Relaxed surfaces of Y2CuGa2Co (Pmc21)

Miller indices refer to the conventional cell with roughly a = 4.4 Å, b = 7.2 Å, c = 7.0 Å. A slab's termination, or an adsorbate's site, needn't be the most stable one. Unless it was free, the lattice is the bulk crystal's, which may come from another functional.

A (011) slab (8 Co, 8 Cu, 16 Ga and 16 Y atoms), relaxed in RPBE with the first 24 atoms held:
48
Lattice="8.7431 0 0 4.3715 10.2311 0 0 0 23.6102" pbc="T T F"
Ga 2.186 2.137 9.701
Ga 6.557 2.137 9.701
Cu 4.372 7.332 9.768
Cu 8.743 7.332 9.768
Y 4.372 4.25 10.641
Y 8.743 4.25 10.641
Ga 6.557 6.308 10.591
Ga 10.929 6.308 10.591
Cu 4.372 1.254 10.674
Cu 8.743 1.254 10.674
Y 6.557 9.442 10.854
Y 10.929 9.442 10.854
Y 2.186 2.212 12.845
Y 6.557 2.212 12.845
Co 2.186 5.044 12.779
Co 6.557 5.044 12.779
Y 4.372 7.12 12.756
Y 8.743 7.12 12.756
Ga 4.372 10.202 12.937
Ga 8.743 10.202 12.937
Ga 4.372 4.247 13.729
Ga 8.743 4.247 13.729
Co 6.557 9.207 13.677
Co 10.929 9.207 13.677
Y 4.372 2.222 7.686
Y 8.743 2.222 7.686
Ga 4.372 5.292 7.773
Ga 8.743 5.292 7.773
Y 6.557 7.443 7.796
Y 10.929 7.443 7.796
Co 2.186 0.219 8.304
Co 6.557 0.219 8.304
Ga 4.372 9.515 8.399
Ga 8.743 9.515 8.399
Co 2.186 4.395 8.534
Co 6.557 4.395 8.534
Ga 6.557 7.013 14.912
Ga 10.929 7.013 14.912
Cu 4.372 1.981 15.037
Cu 8.743 1.981 15.037
Ga 2.186 0.898 15.588
Ga 6.557 0.898 15.588
Cu 4.372 6.042 15.591
Cu 8.743 6.042 15.591
Y 4.372 9.083 15.675
Y 8.743 9.083 15.675
Y 2.186 4.065 15.775
Y 6.557 4.065 15.775

A (011) slab (8 Co, 8 Cu, 16 Ga and 16 Y atoms), relaxed in RPBE with the first 24 atoms held:
48
Lattice="8.7431 0 0 4.3715 10.2311 0 0 0 23.6102" pbc="T T F"
Y 4.372 2.222 6.436
Y 8.743 2.222 6.436
Ga 4.372 5.292 6.523
Ga 8.743 5.292 6.523
Y 6.557 7.443 6.546
Y 10.929 7.443 6.546
Co 2.186 0.219 7.054
Co 6.557 0.219 7.054
Ga 4.372 9.515 7.149
Ga 8.743 9.515 7.149
Co 2.186 4.395 7.284
Co 6.557 4.395 7.284
Ga 2.186 2.137 8.451
Ga 6.557 2.137 8.451
Cu 4.372 7.332 8.518
Cu 8.743 7.332 8.518
Ga 6.557 6.308 9.341
Ga 10.929 6.308 9.341
Cu 4.372 1.254 9.424
Cu 8.743 1.254 9.424
Y 4.372 4.25 9.391
Y 8.743 4.25 9.391
Y 6.557 9.442 9.604
Y 10.929 9.442 9.604
Y 2.186 2.256 11.53
Y 6.557 2.256 11.53
Y 4.372 7.096 11.527
Y 8.743 7.096 11.527
Co 2.186 5.031 11.58
Co 6.557 5.031 11.58
Ga 4.372 10.179 11.738
Ga 8.743 10.179 11.738
Ga 4.372 4.205 12.48
Ga 8.743 4.205 12.48
Co 6.557 9.122 12.577
Co 10.929 9.122 12.577
Cu 4.372 1.935 13.75
Cu 8.743 1.935 13.75
Ga 6.557 6.917 13.713
Ga 10.929 6.917 13.713
Ga 2.186 0.843 14.253
Ga 6.557 0.843 14.253
Cu 4.372 5.951 14.388
Cu 8.743 5.951 14.388
Y 2.186 3.984 14.544
Y 6.557 3.984 14.544
Y 4.372 9.003 14.469
Y 8.743 9.003 14.469

A (011) slab with N added as an adsorbate (8 Co, 8 Cu, 16 Ga, 1 N and 16 Y atoms), relaxed in RPBE with the first 24 atoms held:
49
Lattice="8.7431 0 0 4.3715 10.2311 0 0 0 23.6102" pbc="T T F"
Y 2.186 4.065 6.585
Y 6.557 4.065 6.585
Y 4.372 9.083 6.685
Y 8.743 9.083 6.685
Ga 2.186 0.898 6.773
Ga 6.557 0.898 6.773
Cu 4.372 6.042 6.769
Cu 8.743 6.042 6.769
Cu 4.372 1.981 7.324
Cu 8.743 1.981 7.324
Ga 6.557 7.013 7.448
Ga 10.929 7.013 7.448
Ga 4.372 4.247 8.632
Ga 8.743 4.247 8.632
Co 6.557 9.207 8.684
Co 10.929 9.207 8.684
Ga 4.372 10.202 9.423
Ga 8.743 10.202 9.423
Y 2.186 2.212 9.515
Y 6.557 2.212 9.515
Co 2.186 5.044 9.581
Co 6.557 5.044 9.581
Y 4.372 7.12 9.604
Y 8.743 7.12 9.604
Y 6.557 9.379 11.526
Y 10.929 9.482 11.606
Y 4.369 4.29 11.685
Y 8.746 4.29 11.685
Cu 4.311 1.268 11.779
Cu 8.804 1.268 11.779
Ga 10.929 6.335 11.762
Ga 6.557 6.26 11.876
Ga 6.557 2.27 12.467
Ga 2.186 2.382 12.589
Cu 4.363 7.331 12.681
Cu 8.751 7.331 12.681
Co 2.186 4.643 13.76
Co 2.186 0.31 13.915
Ga 4.302 9.62 13.923
Ga 8.813 9.62 13.923
Co 6.557 4.186 14.07
Co 6.557 0.517 14.212
N 6.557 2.378 14.622
Ga 4.45 5.371 14.554
Ga 8.665 5.371 14.554
Y 10.929 7.489 14.589
Y 6.557 7.617 14.605
Y 4.259 2.308 14.718
Y 8.856 2.308 14.718

A (011) slab (8 Co, 8 Cu, 16 Ga and 16 Y atoms), relaxed in RPBE with the first 24 atoms held:
48
Lattice="8.7431 0 0 4.3715 10.2311 0 0 0 23.6102" pbc="T T F"
Y 2.186 4.065 6.585
Y 6.557 4.065 6.585
Y 4.372 9.083 6.685
Y 8.743 9.083 6.685
Ga 2.186 0.898 6.773
Ga 6.557 0.898 6.773
Cu 4.372 6.042 6.769
Cu 8.743 6.042 6.769
Cu 4.372 1.981 7.324
Cu 8.743 1.981 7.324
Ga 6.557 7.013 7.448
Ga 10.929 7.013 7.448
Ga 4.372 4.247 8.632
Ga 8.743 4.247 8.632
Co 6.557 9.207 8.684
Co 10.929 9.207 8.684
Ga 4.372 10.202 9.423
Ga 8.743 10.202 9.423
Y 2.186 2.212 9.515
Y 6.557 2.212 9.515
Co 2.186 5.044 9.581
Co 6.557 5.044 9.581
Y 4.372 7.12 9.604
Y 8.743 7.12 9.604
Y 6.557 9.408 11.519
Y 10.929 9.41 11.521
Y 4.37 4.306 11.682
Y 8.745 4.306 11.682
Cu 4.371 1.245 11.844
Cu 8.744 1.245 11.844
Ga 6.557 6.303 11.796
Ga 10.929 6.305 11.796
Ga 2.186 2.402 12.612
Ga 6.557 2.405 12.616
Cu 4.371 7.297 12.687
Cu 8.743 7.297 12.687
Co 6.557 4.576 13.846
Co 2.186 0.372 13.899
Co 6.557 0.375 13.898
Co 2.186 4.572 13.851
Ga 4.371 9.596 13.917
Ga 8.744 9.596 13.917
Ga 4.371 5.355 14.639
Ga 8.743 5.355 14.639
Y 6.557 7.531 14.598
Y 10.929 7.53 14.6
Y 4.369 2.287 14.661
Y 8.746 2.287 14.661
